Relaxed structures: Zn0.1875Cd0.8125Se/Zn0.375Cd0.25Mg0.375Se on InP(001)

Each layer is strained to the substrate's lattice, and an alloy is one quasirandom cell.

Bulk Zn0.375Cd0.25Mg0.375Se, strained in its (001) plane (4 Cd, 6 Mg, 16 Se and 6 Zn atoms), relaxed in r2SCAN+rVV10:
32
Lattice="8.3226 0 0 0 8.3226 0 0 0 11.7011" pbc="T T T"
Zn 4.181 0.032 0.779
Zn 8.31 0.031 0.79
Cd 4.182 4.127 0.783
Zn 8.308 4.126 0.797
Se 2.085 0.101 2.105
Se 6.242 0.074 2.154
Se 1.974 4.053 2.22
Se 6.359 4.102 2.278
Zn 2.052 2.04 3.624
Zn 6.27 2.049 3.625
Cd 2.048 6.278 3.643
Mg 6.259 6.291 3.605
Se 8.317 1.998 5.038
Se 4.164 2.082 4.955
Se 4.223 6.238 5.117
Se 8.248 6.297 5.189
Mg 4.208 0.04 6.516
Zn 8.301 0.023 6.521
Mg 4.165 4.122 6.536
Mg 8.271 4.116 6.538
Se 2.023 8.321 7.876
Se 6.323 0.02 7.994
Se 2.059 4.154 7.97
Se 6.224 4.173 8.075
Cd 2.038 2.039 9.536
Mg 6.287 2.075 9.51
Cd 2.048 6.272 9.55
Mg 6.296 6.286 9.548
Se 4.22 1.962 10.991
Se 8.267 2.081 11.12
Se 4.218 6.355 11.055
Se 8.285 6.238 11.182

A superlattice of the two layers (26 Cd, 7 Mg, 48 Se and 15 Zn atoms), relaxed in r2SCAN:
96
Lattice="8.3226 0 0 0 8.3226 0 0 0 36.2287" pbc="T T T"
Cd 8.321 4.113 0.712
Cd 4.163 0.048 0.79
Zn 8.317 0.041 0.771
Cd 4.165 4.105 0.765
Se 1.953 0.023 2.247
Se 6.368 0.031 2.26
Se 2.058 4.143 2.34
Se 6.267 4.137 2.35
Cd 1.995 2.054 3.934
Cd 6.328 2.056 3.948
Cd 1.998 6.269 3.892
Cd 6.327 6.269 3.892
Se 4.158 2.072 5.423
Se 4.162 6.249 5.389
Se 0.002 6.239 5.64
Se 0.005 2.076 5.675
Zn 0.004 4.166 7.017
Cd 4.162 4.17 7.008
Zn 0.004 8.309 7.007
Cd 4.163 8.312 7.011
Se 1.967 4.16 8.489
Se 6.36 4.159 8.487
Se 1.97 8.318 8.468
Se 6.357 8.318 8.466
Cd 2.014 2.065 10.099
Cd 6.313 2.065 10.099
Cd 2.014 6.251 10.096
Cd 6.312 6.251 10.096
Se 4.163 2.085 11.627
Se 4.163 6.233 11.617
Se 0.002 1.973 11.811
Se 0.002 6.336 11.799
Cd 4.161 4.166 13.249
Cd 4.161 8.315 13.237
Cd 0.003 4.161 13.288
Zn 0.004 8.308 13.257
Se 1.969 8.302 14.725
Se 6.357 8.298 14.718
Se 2.095 4.177 14.884
Se 6.23 4.18 14.878
Cd 2.033 2.026 16.392
Cd 6.287 2.025 16.377
Cd 2.035 6.293 16.453
Cd 6.289 6.294 16.451
Se 4.167 1.948 17.927
Se 4.162 6.372 18.016
Se 8.313 2.079 18.061
Se -0.001 6.243 18.15
Zn 4.176 0.041 19.448
Zn 8.312 0.038 19.445
Cd 4.172 4.124 19.415
Zn 8.307 4.122 19.454
Se 2.084 0.108 20.776
Se 6.241 0.069 20.809
Se 1.974 4.056 20.882
Se 6.346 4.1 20.919
Zn 2.053 2.048 22.292
Zn 6.268 2.05 22.284
Cd 2.052 6.28 22.307
Mg 6.265 6.279 22.267
Se 4.167 2.08 23.624
Se 8.313 2.006 23.703
Se 4.232 6.24 23.776
Se 8.248 6.301 23.851
Mg 4.195 0.034 25.179
Zn 8.293 0.029 25.192
Mg 4.187 4.127 25.19
Mg 8.289 4.125 25.197
Se 2.018 0.007 26.543
Se 2.077 4.162 26.62
Se 6.308 0.016 26.657
Se 6.239 4.163 26.729
Cd 2.036 2.055 28.2
Mg 6.279 2.068 28.174
Cd 2.041 6.275 28.214
Mg 6.283 6.274 28.196
Se 4.22 1.977 29.659
Se 4.218 6.353 29.714
Se 8.257 2.091 29.781
Se 8.268 6.235 29.835
Zn 4.185 0.034 31.137
Zn 8.299 0.031 31.144
Cd 4.185 4.136 31.17
Zn 8.298 4.131 31.178
Se 2.082 0.109 32.45
Se 6.24 0.062 32.529
Se 1.965 4.059 32.599
Se 6.36 4.108 32.678
Zn 2.045 2.034 33.993
Zn 6.276 2.038 34.009
Cd 2.039 6.297 34.001
Mg 6.277 6.293 34.012
Se 4.155 2.068 35.302
Se 0.005 1.944 35.415
Se 4.21 6.245 35.471
Se 8.268 6.374 35.583
